Relaxed structures: amorphous SiO2/HfO2 with an oxide layer of 75% Sc and 25% Ce

Each slab has the added oxide between SiO2 below and HfO2 above. Learned potentials melted, quenched and relaxed it. DFT then relaxed only its middle, for up to 12 steps.

A slab (Ce2Hf24O109Sc6Si24), relaxed in r2SCAN:
165
Lattice="10.5 0 0 0 10.5 0 0 0 29" pbc="T T F"
O 3.533 9.895 5.32
O 1.272 0.677 5.409
O 3.287 2.171 5.376
O 3.229 7.18 5.669
O 9.991 2.781 5.763
Si 2.821 0.724 5.923
O 2.45 4.68 5.886
O 9.232 0.253 6.112
O 5.011 3.895 6.063
Si 0.002 1.269 6.17
O 7.404 2.807 6.219
Si 3.462 3.5 6.282
Si 3.416 8.642 6.35
Si 2.376 6.126 6.581
Si 8.826 3.444 6.69
O 0.836 6.633 6.743
O 8.62 5.064 6.789
Si 6.089 3.212 7.067
O 1.993 8.897 7.146
O 7.237 9.408 7.237
O 4.726 8.61 7.283
Si 8.752 9.887 7.411
O 3.221 0.674 7.529
O 6.768 6.92 7.483
O 9.786 8.64 7.584
O 0.48 1.343 7.729
Si 0.744 7.982 7.673
O 5.498 1.942 7.889
O 3.233 3.182 7.882
Si 7.53 5.58 7.905
Si 6.188 8.374 7.901
O 6.457 4.384 8.118
O 3.021 6.167 8.095
O 9.069 2.975 8.232
Si 3.953 1.817 8.431
O 8.807 0.345 8.731
Si 9.789 1.639 8.79
O 1.077 7.593 9.204
O 8.116 5.647 9.391
Si 2.592 6.95 9.463
O 6.393 8.526 9.496
O 3.523 8.204 9.789
O 3.771 1.517 10.015
O 10.268 1.946 10.275
Sc 6.787 4.853 10.594
O 5.354 3.541 10.751
O 2.401 5.988 10.759
Si 6.871 7.923 10.928
Sc 2.724 9.59 10.887
O 8.495 7.818 11.138
O 6.152 6.506 11.219
Si 4.713 2.192 11.258
O 5.9 1.111 11.508
O 1.071 0.078 11.617
Si 0.249 1.47 11.747
O 0.132 6.471 12.099
Si 1.749 6.599 12.117
O 6.428 8.998 12.051
O 3.978 10.06 12.231
O 1.278 2.626 12.308
O 2.082 8.181 12.279
Si 9.415 7.524 12.44
Si 5.548 10.285 12.392
O 3.846 2.382 12.636
O 9.529 1.448 12.801
O 9.94 8.818 13.197
O 2.433 5.786 13.337
Si 2.411 2.214 13.404
O 8.458 6.639 13.469
Sc 1.213 9.506 13.623
O 7.571 4.075 13.78
O 5.928 0.145 13.911
O 2.035 0.851 14.138
Sc 9.022 2.532 14.308
Si 8.479 5.316 14.352
O 2.385 3.474 14.548
Si 3.109 4.995 14.537
O 9.883 4.516 14.583
O 4.721 4.968 14.602
O 1.355 8.214 15.234
O 7.422 2.038 15.498
Ce 6.103 3.699 15.653
O 7.707 5.722 15.776
Ce 6.126 0.211 15.91
O 2.603 5.54 15.986
O 4.719 2.066 16.146
O 10.059 2.364 16.068
Sc 0.762 4.06 16.08
Sc 6.559 7.472 16.206
O 7.718 9.052 16.16
O 4.929 8.869 16.337
Si 1.04 7.372 16.513
O 0.148 5.986 16.67
O 2.382 7.418 17.617
O 0.046 8.158 17.623
O 2.375 3.674 17.706
O 7.674 3.83 17.681
O 5.218 6.777 17.672
O 2.539 0.327 17.752
O 7.675 0.559 17.774
O 4.941 3.971 17.8
O 10.161 0.331 17.896
Hf 9.082 2.108 17.889
O 7.833 7.292 17.904
O 5.024 0.334 18.049
Hf 3.71 2.049 18.012
O 10.242 3.908 17.978
Hf 3.533 5.522 17.991
Hf 8.838 5.502 18.038
Hf 3.705 9.173 18.006
Hf 8.767 9.255 17.973
Hf 1.054 0.32 19.341
Hf 1.12 3.749 19.433
Hf 6.28 3.861 19.375
O 2.1 5.614 19.433
Hf 6.263 7.261 19.394
Hf 0.958 7.471 19.416
Hf 6.432 0.511 19.46
O 7.326 9.159 19.467
O 2.202 2.039 19.599
O 7.469 2.213 19.632
O 7.405 5.527 19.596
O 2.155 9.093 19.576
O 10.025 5.836 19.703
O 4.773 8.815 19.69
O 10.157 2.112 19.756
O 4.875 2.175 19.759
O 4.792 5.591 19.832
O 10.049 9.067 19.86
O 0.706 0.347 21.479
O 5.955 0.357 21.465
O 0.708 3.849 21.481
O 5.955 3.854 21.465
O 0.707 7.351 21.482
O 5.956 7.356 21.461
O 3.428 0.351 21.66
O 8.68 0.36 21.672
O 3.43 3.854 21.663
O 8.682 3.857 21.67
O 3.427 7.354 21.659
O 8.684 7.359 21.671
Hf 4.547 2.104 21.946
Hf 4.546 5.606 21.946
Hf 4.546 9.104 21.944
Hf 9.798 2.107 21.966
Hf 9.799 5.607 21.966
Hf 9.798 9.11 21.964
Hf 1.966 0.35 23.059
Hf 7.207 0.359 23.053
Hf 1.967 3.851 23.061
Hf 7.208 3.858 23.053
Hf 1.966 7.352 23.061
Hf 7.208 7.359 23.05
O 0.675 2.101 23.434
O 5.917 2.111 23.422
O 0.671 5.599 23.439
O 5.915 5.611 23.42
O 0.671 9.107 23.438
O 5.915 9.108 23.418
O 3.117 2.1 23.478
O 8.358 2.11 23.488
O 3.114 5.605 23.478
O 8.355 5.609 23.483
O 3.115 9.099 23.478
O 8.355 9.11 23.484

A slab (Ce2Hf24O109Sc6Si24), relaxed in r2SCAN:
165
Lattice="10.5 0 0 0 10.5 0 0 0 29" pbc="T T F"
O 6.418 1.572 5.39
O 6.151 4.342 5.416
O 4.098 6.416 5.391
O 1.29 6.825 5.435
O 9.166 7.465 5.535
O 8.534 3.008 5.563
O 7.341 9.453 5.697
O 0.769 2.7 5.962
Si 6.956 3.012 5.959
O 10.021 4.987 6.025
Si 5.498 5.743 6.023
O 6.619 6.899 5.967
O 4.811 10.078 5.955
Si 6.309 0.128 6.149
Si 2.75 7.057 6.13
Si 10.364 6.546 6.165
Si 7.791 7.989 6.25
O 2.642 0.963 6.42
Si 9.867 3.431 6.37
O 2.774 8.665 6.361
Si 3.431 10.082 6.784
Si 2.055 2.389 6.918
O 3.116 3.634 6.939
O 5.06 5.32 7.53
O 2.64 6.227 7.524
O 6.863 2.955 7.593
O 6.517 0.387 7.734
O 10.346 6.828 7.776
O 9.66 3.035 7.945
Si 3.524 4.917 7.883
O 8.091 8.083 7.857
O 3.594 10.123 8.39
O 1.585 2.335 8.476
Si 6.589 1.735 8.62
Si 9.029 7.041 8.697
O 8.13 5.674 8.87
Si 0.154 2.662 9.196
O 5.119 1.798 9.365
O 3.342 4.965 9.513
O 1.666 8.781 9.486
Si 3.227 9.118 9.607
O 7.656 1.612 9.793
O 4.058 7.705 9.807
O 10.145 1.34 10.05
O 9.735 7.772 9.981
O 0.355 3.912 10.16
O 5.701 5.565 10.179
Si 7.234 5.974 10.267
Si 4.192 6.144 10.341
O 7.229 7.575 10.591
Si 4.515 1.157 10.728
Si 0.69 8.168 10.662
Si 8.738 0.962 10.796
O 3.579 10.239 10.775
O 8.495 9.888 11.12
O 1.317 6.804 11.186
O 3.402 2.191 11.317
Sc 1.467 4.891 11.381
O 7.908 5.225 11.568
O 5.652 0.847 11.807
O 3.67 5.952 11.839
Si 7.867 8.525 11.782
O 0.78 9.293 11.837
O 8.643 1.768 12.207
O 8.934 7.486 12.551
Si 8.946 5.852 12.691
O 10.364 5.103 12.783
O 6.716 8.912 12.835
Sc 2.146 10.339 12.77
Si 3.498 2.76 12.863
O 2.079 3.578 12.908
O 4.788 3.643 13.11
O 3.626 9.111 13.242
Sc 5.361 10.198 13.339
O 3.622 1.369 13.766
Si 8.541 1.789 13.805
Ce 3.481 6.95 13.812
Sc 6.369 4.372 13.899
O 8.235 5.47 14.121
O 7.142 2.401 14.362
O 9.859 2.543 14.427
O 5.391 6.042 14.397
O 8.614 0.29 14.488
O 1.817 6.013 14.501
O 1.44 0.294 14.57
Hf 0.864 4.203 14.635
O 2.255 3.221 15.478
Sc 10.405 0.846 15.572
O 4.566 8.101 15.557
O 5.843 10.462 15.618
O 7.6 7.848 15.667
Sc 2.783 1.414 15.772
O 6.24 4.182 15.939
Hf 9.023 6.358 15.877
Hf 7.933 9.718 16.173
O 10.278 4.818 16.258
Hf 6.348 2.302 16.431
Si 4.786 9.427 16.405
Ce 5.839 6.344 16.536
O 9.884 9.668 16.514
O 3.409 10.056 16.92
O 8.101 1.285 17.035
O 4.437 2.001 16.977
O 0.984 1.536 17.071
O 10.22 7.249 17.176
O 4.081 5.77 17.335
O 8.032 5.747 17.422
O 5.516 8.91 17.772
O 8.049 9.074 18.162
O 6.473 2.654 18.429
Hf 10.16 8.89 18.415
Hf 10.006 5.615 18.531
O 1.568 8.698 18.708
O 2.524 3.352 18.759
O 1.389 5.692 18.761
Hf 1.059 1.996 18.939
Hf 8.263 1.971 19.04
Hf 4.236 2.188 18.978
Hf 3.329 9.296 18.993
Hf 3.27 5.434 19.096
O 2.55 0.756 19.203
O 9.813 3.521 19.3
O 9.992 0.565 19.41
Hf 6.624 9.352 19.489
O 4.879 0.179 19.611
O 9.724 7.298 19.632
O 4.277 7.455 19.613
O 4.672 4.021 19.69
O 7.31 0.524 19.861
O 3.228 2.135 21.251
O 8.478 2.135 21.254
O 3.228 5.637 21.251
O 8.478 5.636 21.253
O 3.229 9.135 21.25
O 8.479 9.133 21.253
O 5.757 2.134 21.449
O 5.757 5.633 21.448
O 5.757 9.135 21.447
O 0.506 2.132 21.453
O 0.506 5.632 21.451
O 0.507 9.133 21.45
Hf 4.646 0.385 21.735
Hf 9.896 0.38 21.738
Hf 4.645 3.885 21.734
Hf 9.894 3.881 21.739
Hf 4.644 7.384 21.733
Hf 9.894 7.382 21.738
Hf 1.982 2.132 22.838
Hf 7.231 2.133 22.838
Hf 1.982 5.631 22.838
Hf 7.231 5.633 22.838
Hf 1.983 9.131 22.837
Hf 7.23 9.133 22.837
O 3.279 0.384 23.207
O 8.528 0.383 23.211
O 3.277 3.884 23.206
O 8.527 3.885 23.212
O 3.278 7.384 23.209
O 8.527 7.384 23.213
O 0.837 0.381 23.263
O 6.086 0.385 23.26
O 0.836 3.882 23.266
O 6.086 3.885 23.262
O 0.838 7.382 23.263
O 6.086 7.385 23.26

A slab (Ce2Hf24O109Sc6Si24), relaxed in r2SCAN:
165
Lattice="10.5 0 0 0 10.5 0 0 0 29" pbc="T T F"
O 2.559 4.74 5.417
O 4.433 6.752 5.431
O 5.259 4.156 5.487
O 10.474 4.151 5.754
Si 4.066 5.213 5.865
O 2.59 8.597 5.864
O 5.133 9.379 5.927
O 5.955 1.586 5.972
O 10.284 9.016 6.142
O 7.864 3.404 6.165
Si 4.122 8.143 6.27
Si 6.244 3.152 6.351
Si 1.242 4.993 6.369
O 0.971 6.608 6.4
O 7.634 10.082 6.428
Si 6.064 0.06 6.585
Si 1.165 8.214 6.571
Si 9.262 3.897 6.829
Si 8.955 9.348 7.067
O 3.843 5.244 7.464
O 9.126 5.378 7.471
O 8.441 7.936 7.641
O 5.896 3.523 7.897
O 1.379 4.453 7.92
O 4.256 7.725 7.868
O 9.848 2.943 8.043
O 5.434 0.229 8.085
O 1.408 8.662 8.104
O 6.817 6.023 8.245
Si 8.358 6.497 8.321
O 9.446 10.3 8.281
Si 3.867 6.323 8.658
Si 0.545 3.571 9.018
Si 6.134 4.733 8.958
O 2.566 6.645 9.484
Si 5.881 0.255 9.6
O 7.409 0.758 9.665
O 4.844 5.468 9.716
Si 1.649 8 9.701
Si 8.927 0.227 9.755
O 1.56 2.609 9.821
O 8.705 6.677 9.829
O 7.193 4.233 10.082
O 10.424 4.596 10.106
O 5.802 9.261 10.219
O 4.937 1.27 10.421
O 9.71 1.487 10.425
O 0.464 7.2 10.593
Si 9.884 6.013 10.693
O 2.294 8.988 10.751
O 9.023 9.559 10.911
Si 2.003 2.86 11.374
O 2.795 4.211 11.6
Si 7.626 4.524 11.642
Si 5.595 8.944 11.794
Si 9.546 2.047 11.931
O 8.928 5.502 11.923
Si 4.413 1.163 11.953
O 2.866 1.628 12.016
O 8.252 3.041 12.122
Sc 4.358 5.523 12.087
O 5.022 7.504 12.064
O 0.543 2.639 12.266
O 4.442 10.043 12.341
O 6.298 4.883 12.427
Si 8.555 9.698 12.47
O 6.939 9.497 12.555
Sc 2.676 8.766 12.818
O 8.892 0.809 12.861
O 5.406 1.927 12.927
O 2.757 6.677 13.182
O 9.183 8.723 13.546
O 1.337 9.815 13.662
Sc 7.098 1.992 13.846
O 4.093 4.642 14.015
O 9.62 3.362 14.516
Si 2.857 5.71 14.464
Ce 1.178 2.759 14.746
O 9.374 6.368 14.69
O 1.543 4.862 14.808
O 3.526 9.058 14.813
Si 9.188 7.943 14.985
O 6.579 0.682 15.234
O 6.92 3.426 15.232
Hf 8.622 4.74 15.532
O 6.872 5.901 15.64
Sc 1.64 9.853 15.553
O 3.44 1.062 15.74
O 0.426 1.2 15.683
Hf 5.268 4.784 15.714
Hf 4.893 10.143 15.697
O 3.672 6.247 15.765
O 7.922 8.299 15.948
O 0.005 8.365 15.87
O 4.984 3.316 17.125
O 5.264 8.546 17.116
O 8.916 3.496 17.193
Ce 7.088 1.984 17.312
O 1.788 3.091 17.266
O 8.916 6.099 17.38
Hf 6.972 7.2 17.367
O 1.984 8.424 17.393
O 8.838 0.722 17.509
O 1.784 0.519 17.65
O 5.2 0.605 17.552
O 1.76 5.877 17.574
O 5.324 5.872 17.56
Hf 0.279 7.192 17.624
Hf 3.402 1.844 17.73
Sc 3.538 7.115 17.734
Sc 0.096 1.864 17.801
O 7.236 8.659 18.804
O 10.413 8.667 18.919
O 7.011 3.43 18.961
Hf 1.768 4.469 18.998
Hf 8.829 4.664 18.986
Hf 5.364 9.713 19.037
Hf 5.231 4.518 19.068
Hf 1.884 9.678 19.073
Hf 8.805 9.978 19.081
O 3.522 3.333 19.206
O 0.02 3.413 19.189
O 3.682 8.604 19.248
O 7.105 5.944 19.402
O 0.018 5.958 19.449
O 0.041 0.648 19.524
O 3.556 0.634 19.471
O 7.034 0.628 19.479
O 3.569 5.867 19.471
O 1.807 4.76 21.133
O 5.308 4.76 21.133
O 8.809 4.76 21.131
O 1.808 10.009 21.134
O 5.307 10.009 21.134
O 8.81 10.009 21.135
O 1.808 2.034 21.326
O 5.308 2.035 21.328
O 8.806 2.035 21.326
O 1.807 7.286 21.325
O 5.308 7.286 21.328
O 8.807 7.285 21.326
Hf 0.056 0.92 21.616
Hf 3.557 0.92 21.617
Hf 7.057 0.92 21.617
Hf 0.057 6.17 21.615
Hf 3.557 6.171 21.615
Hf 7.057 6.171 21.615
Hf 1.808 3.506 22.715
Hf 5.308 3.506 22.716
Hf 8.807 3.507 22.716
Hf 1.808 8.756 22.717
Hf 5.308 8.756 22.718
Hf 8.809 8.756 22.718
O 0.057 2.359 23.139
O 3.558 2.359 23.142
O 7.057 2.358 23.144
O 0.057 4.801 23.089
O 3.557 4.8 23.089
O 7.059 4.8 23.089
O 0.058 7.608 23.14
O 3.557 7.608 23.141
O 7.058 7.608 23.143
O 3.557 10.05 23.092
O 7.057 10.049 23.091
O 0.058 10.05 23.091

A slab (Ce2Hf24O109Sc6Si24), relaxed in r2SCAN:
165
Lattice="10.5 0 0 0 10.5 0 0 0 29" pbc="T T F"
O 8.712 0.802 5.396
O 0.924 1.578 5.51
O 3.571 0.845 5.563
O 9.361 3.34 5.638
O 3.072 6.178 5.551
O 2.744 3.464 5.651
O 8.337 8.736 5.837
O 6.132 10.405 5.794
Si 9.87 1.815 5.975
O 0.664 5.128 5.959
O 8.807 6.131 6.047
O 4.128 8.732 6.021
Si 2.43 1.911 6.08
Si 7.721 10.218 6.139
Si 2.249 4.91 6.2
Si 4.583 10.281 6.321
Si 9.651 4.77 6.381
Si 3.612 7.319 6.608
Si 8.448 7.494 6.877
O 4.711 6.505 7.486
O 9.931 1.533 7.579
O 7.008 7.413 7.571
O 2.352 7.602 7.617
O 2.51 1.845 7.707
O 2.392 4.998 7.825
O 7.852 10.403 7.752
O 4.439 0.126 7.923
O 9.295 4.494 7.954
O 7.606 2.42 8.248
O 9.434 7.773 8.155
O 6.715 4.896 8.336
Si 6.062 6.389 8.346
Si 8.604 1.15 8.432
Si 3.667 1.329 8.725
Si 7.96 3.932 8.706
Si 2.115 6.365 8.656
O 4.771 2.489 9.101
O 0.689 6.497 9.457
Si 9.967 7.572 9.625
O 3.259 6.567 9.764
O 9.021 0.751 9.947
O 6.056 6.94 9.859
O 3.118 0.553 10.017
O 10.489 9.011 10.097
O 8.308 3.991 10.297
O 8.675 7.179 10.548
Si 4.683 3.112 10.63
O 4.826 4.721 10.707
O 0.417 3.652 10.851
Si 9.983 10.321 10.899
Si 7.111 7.346 11.025
O 3.116 2.873 11.149
Si 3.715 5.834 11.095
O 0.843 0.602 11.269
Si 2.382 0.075 11.379
Si 9.399 3.756 11.471
O 2.459 8.949 11.511
Si 1.788 3.688 11.713
O 2.384 5.183 11.741
O 6.533 8.693 11.733
O 5.543 2.47 11.841
O 4.159 6.931 12.215
O 9.224 9.811 12.219
O 9.08 2.414 12.336
O 6.922 6.34 12.294
O 3.003 0.648 12.736
O 9.433 4.859 12.696
Si 3.004 8.071 12.758
O 1.611 3.058 13.172
Sc 7.276 1.908 13.294
Sc 3.895 2.251 13.284
O 1.821 7.325 13.526
Hf 5.903 7.944 13.51
O 4.1 8.865 13.628
Si 8.847 9.562 13.788
Sc 8.17 5.997 13.854
O 7.995 8.158 13.961
Sc 10.196 3.24 14.122
O 7.863 0.281 14.197
O 5.489 1.475 14.258
O 6.14 6.153 14.65
O 8.148 3.153 14.684
O 10.215 9.547 14.681
O 3.999 3.74 14.864
O 0.94 4.619 15.18
O 0.548 1.86 15.347
Sc 1.32 6.679 15.294
O 9.34 6.289 15.451
O 5.449 8.892 15.644
O 3.067 0.984 15.683
Hf 1.22 10.402 15.663
Hf 5.006 0.336 15.778
Hf 5.031 5.133 15.891
O 2.229 8.631 15.885
O 3.25 6.194 16.037
Ce 2.171 3.203 16.106
Sc 7.924 2.624 16.625
O 6.308 3.949 16.872
Hf 3.893 8.009 16.85
Si 9.37 5.894 17.02
O 6.292 1.153 17.115
O 9.289 4.27 17.173
O 0.376 6.506 17.389
O 5.376 6.658 17.457
O 9.248 1.494 17.598
O 0.877 10.304 17.6
O 4.342 9.957 17.756
O 3.901 3.488 17.947
O 8.24 6.548 18.009
O 1.181 3.265 18.109
O 2.758 7.945 18.561
O 7.921 9.689 18.622
Hf 5.845 3.333 18.755
Hf 6.114 10.384 18.794
Hf 9.713 10.472 18.793
O 7.758 3.062 18.866
Hf 9.729 3.293 19.006
Hf 6.557 6.823 19.015
Hf 1.192 6.753 19.218
Ce 2.518 10.04 19.325
Hf 2.608 3.502 19.469
O 2.678 1.453 19.632
O 2.583 5.429 19.571
O 5.673 8.535 19.643
O 5.525 1.549 19.715
O 5.785 5.105 19.685
O 10.465 5.079 19.729
O 0.402 8.698 19.699
O 10.461 1.539 19.804
O 3.977 3.326 21.332
O 9.231 3.344 21.332
O 3.982 6.815 21.338
O 9.234 6.844 21.33
O 3.976 10.339 21.341
O 9.229 10.333 21.34
O 1.254 3.337 21.534
O 6.506 3.335 21.52
O 1.261 6.838 21.53
O 6.507 6.832 21.521
O 1.255 10.335 21.546
O 6.501 10.336 21.535
Hf 0.142 1.587 21.824
Hf 5.385 1.587 21.822
Hf 0.142 5.09 21.817
Hf 5.386 5.082 21.816
Hf 0.142 8.585 21.829
Hf 5.393 8.581 21.819
Hf 2.726 3.333 22.921
Hf 7.97 3.339 22.912
Hf 2.725 6.829 22.923
Hf 7.975 6.835 22.912
Hf 2.726 10.333 22.93
Hf 7.973 10.337 22.92
O 4.016 1.586 23.298
O 6.823 1.592 23.345
O 9.262 1.593 23.286
O 4.015 5.073 23.292
O 6.821 5.086 23.341
O 9.262 5.094 23.283
O 4.017 8.577 23.286
O 6.826 8.583 23.344
O 9.265 8.586 23.296
O 1.575 1.588 23.354
O 1.572 5.088 23.35
O 1.577 8.579 23.36

A slab (Ce2Hf24O109Sc6Si24), relaxed in r2SCAN:
165
Lattice="10.5 0 0 0 10.5 0 0 0 29" pbc="T T F"
O 4.519 5.859 5.238
O 4.384 8.617 5.34
O 6.736 7.377 5.377
O 4.951 3.143 5.573
O 8.844 5.83 5.715
O 5.227 0.574 5.775
Si 5.155 7.275 5.761
O 8.979 3.137 5.914
O 2.621 10.382 6.027
O 0.638 4.596 6.172
Si 4.517 4.554 6.229
Si 4.161 9.939 6.246
Si 8.043 7.101 6.312
O 8.569 0.456 6.421
Si 9.541 4.578 6.431
O 9.036 8.365 6.374
O 1.422 2.11 6.482
Si 5.426 1.963 6.59
Si 8.461 1.982 6.936
O 3.075 4.313 6.923
Si 1.624 3.633 7.036
Si 1.598 0.597 7.063
O 6.899 2.22 7.155
Si 9.264 9.726 7.21
O 5.689 4.797 7.336
O 0.322 10.137 7.255
O 5.017 7.252 7.388
O 7.51 6.721 7.809
O 4.508 1.939 7.944
O 4.37 9.854 7.886
O 9.303 4.631 8.065
Si 6.006 6.187 8.108
O 9.339 2.092 8.317
O 2.257 0.732 8.541
O 1.1 3.578 8.589
O 1.012 6.938 8.557
Si 3.866 0.668 8.727
O 8.564 9.489 8.678
Si 10.008 3.449 8.95
Ce 10.044 7.161 9.551
O 5.896 6.072 9.687
O 4.551 0.647 10.148
Si 8.795 9.884 10.293
O 9.456 3.463 10.454
O 10.353 9.476 10.488
O 8.393 0.888 10.683
O 7.962 8.72 11.107
Si 5.752 6.157 11.305
Si 9.064 2.195 11.516
O 9.703 6.837 11.6
O 4.939 7.51 11.627
Si 4.197 0.807 11.719
O 2.64 0.832 11.834
O 5.079 4.776 11.764
Sc 0.911 0.031 11.941
O 10.491 1.718 12.014
O 7.214 6.325 12.02
Si 8.345 7.5 12.187
O 5.009 2.09 12.328
O 4.871 10.037 12.447
O 8.024 2.643 12.641
Si 4.743 3.66 12.908
Si 4.752 8.496 12.911
O 3.201 3.732 13.318
O 3.364 8.059 13.597
O 8.474 8.039 13.698
O 0.572 9.963 13.737
O 5.989 8.393 13.93
O 5.91 3.625 14.019
Sc 6.392 1.545 14.174
Sc 7.998 3.979 14.276
O 9.94 4.657 14.352
Ce 1.484 3.891 14.624
Si 7.37 8.806 14.667
O 7.689 10.398 14.719
O 2.076 5.963 14.776
O 4.669 6.081 14.846
Si 0.795 0.477 14.942
O 2.28 1.138 14.864
Si 3.319 6.99 14.873
O 10.337 1.812 14.994
O 4.901 0.857 15.172
O 7.621 2.46 15.571
O 7.709 5.477 15.585
Si 3.535 1.238 15.904
Sc 8.871 1.003 16.144
Sc 9.703 5.8 16.07
Sc 6.03 6.299 16.178
O 0.083 7.507 16.173
O 3.495 7.959 16.177
O 7.199 8.192 16.151
O 3.513 2.852 16.265
O 0.337 10.306 16.351
O 0.741 4.417 16.661
O 3.163 0.27 17.177
Hf 0.029 8.74 17.634
O 5.63 4.756 17.753
O 8.717 10.063 17.753
Hf 3.81 8.9 17.889
O 9.021 2.17 17.956
O 8.922 4.739 17.975
O 5.507 7.392 17.957
O 5.592 9.943 17.997
O 5.6 2.217 18.112
O 8.891 7.464 18.111
Hf 3.899 3.38 18.16
O 1.957 2.551 18.309
Hf 0.159 3.51 18.328
Hf 7.248 3.514 18.349
O 1.907 8.118 18.285
Hf 7.204 8.749 18.297
O 3.454 5.146 19.093
O 0.37 10.337 19.255
Hf 9.027 0.8 19.543
O 0.437 5.105 19.487
Hf 5.407 6.118 19.501
Hf 5.489 0.78 19.56
Hf 2.025 0.954 19.564
Hf 8.99 6.143 19.569
Hf 1.95 6.56 19.581
O 3.639 10.242 19.656
O 7.161 4.95 19.774
O 7.289 10.2 19.838
O 3.839 2.302 19.988
O 7.335 2.265 19.981
O 0.129 7.514 20.044
O 3.811 7.503 19.987
O 7.15 7.474 19.978
O 0.118 2.257 20.067
O 1.98 6.363 21.647
O 8.972 6.36 21.648
O 1.983 1.107 21.672
O 5.476 1.105 21.673
O 8.97 1.105 21.674
O 5.473 6.359 21.651
O 1.982 8.89 21.845
O 5.485 8.888 21.848
O 8.98 8.889 21.846
O 1.98 3.634 21.857
O 5.475 3.631 21.867
O 8.976 3.631 21.863
Hf 0.231 7.774 22.126
Hf 3.732 7.771 22.127
Hf 7.23 7.77 22.13
Hf 0.228 2.519 22.155
Hf 3.727 2.516 22.159
Hf 7.225 2.517 22.16
Hf 1.979 5.112 23.236
Hf 5.476 5.112 23.243
Hf 8.977 5.111 23.238
Hf 1.983 10.35 23.249
Hf 5.482 10.349 23.252
Hf 8.98 10.349 23.251
O 0.229 1.145 23.625
O 3.729 1.143 23.634
O 7.225 1.146 23.635
O 0.227 6.404 23.597
O 3.725 6.403 23.605
O 7.225 6.404 23.606
O 0.23 3.964 23.672
O 3.724 3.961 23.68
O 7.228 3.964 23.678
O 0.232 9.201 23.664
O 3.733 9.2 23.664
O 7.234 9.2 23.669
